Relaxed structures: Hf3P2S3

In Hf3P2S3, every P atom was replaced by N, As, Sb or Bi. Each began in the structure of Hf3P2S3, and the atoms and the lattice relaxed within its symmetry.

Hf3As2S3 (P-62m), held on the lattice of Hf3P2S3, relaxed in PBEsol (VASP):
{"group": "P-62m", "cell": {"a": 7.023, "c": 3.499}, "sites": [["As", "2c", "1/3", "2/3", 0], ["Hf", "3g", 0, 0.6036, 0.5], ["S", "3g", 0, 0.2488, 0.5]]}
